Relaxed point defects in Cd4STe3 (R3m)

Each is one defect in a periodic cell, named by the atoms that it adds and removes. Nearby atoms may have rearranged, and its site needn't be the most stable one. Unless it was free, the lattice is the bulk crystal's, which may come from another functional.

One Cd vacancy (Cd31S8Te24), relaxed in r2SCAN+rVV10:
63
Lattice="2.2446 -11.6635 0 -11.2232 -3.8878 0 2.2446 -16.8472 -14.6903" pbc="T T T"
S -4.494 -28.51 -12.168
S -6.747 -24.635 -12.162
S -2.259 -24.618 -12.164
S 2.235 -24.608 -12.169
S -4.479 -20.735 -12.162
S 0.011 -20.737 -12.168
S -2.241 -16.84 -12.17
S 2.249 -16.844 -12.182
Cd 0.008 -15.54 -11.552
Cd -6.743 -27.224 -11.524
Cd -4.51 -23.33 -11.543
Cd -0.009 -23.322 -11.537
Cd -6.733 -19.44 -11.548
Cd -2.225 -19.434 -11.549
Cd 2.247 -19.434 -11.536
Cd -4.497 -15.549 -11.549
Te -4.533 -23.306 -8.69
Te -6.744 -19.453 -8.716
Te -2.217 -19.419 -8.703
Te 2.246 -19.42 -8.706
Te -8.982 -15.586 -8.681
Te 0.04 -15.572 -8.717
Te -4.491 -15.545 -8.712
Te -2.255 -11.663 -8.702
Cd -2.263 -22.022 -7.67
Cd -4.499 -18.155 -7.679
Cd -2.209 -14.277 -7.688
Cd -6.741 -14.248 -7.665
Cd 0.001 -10.35 -7.669
Cd -6.757 -22.018 -7.537
Cd -8.965 -18.159 -7.546
Cd 0.007 -18.146 -7.548
Te -4.453 -18.119 -4.864
Te -2.218 -14.272 -4.873
Te -0.006 -10.414 -4.854
Te -4.541 -10.318 -4.852
Te 0.316 -18.002 -4.786
Te 2.295 -14.61 -4.782
Te -6.791 -14.23 -4.847
Te -9.311 -10.172 -4.775
Cd -6.82 -16.892 -3.887
Cd -2.092 -16.916 -3.877
Cd 0.144 -13.066 -3.883
Cd -4.478 -12.953 -3.855
Cd -9.037 -12.809 -3.881
Cd -6.892 -9.092 -3.875
Cd -2.247 -8.964 -3.887
Te -0.003 -5.183 -1.376
Te 0.011 -13.003 -1.056
Te -9.025 -12.934 -1.052
Te -2.226 -9.052 -1.053
Te -8.969 -5.218 -1.053
Te -4.446 -5.171 -1.053
Te -4.494 -12.954 -1.039
Te -6.78 -9.041 -1.048
Cd -8.972 -15.55 -0.038
Cd -2.221 -11.656 -0.021
Cd -6.764 -11.644 -0.023
Cd -9.142 -7.858 -0.014
Cd -4.497 -7.773 -0.021
Cd -0.014 -7.6 -0.02
Cd -2.087 -3.976 -0.015
Cd -6.721 -3.902 -0.013
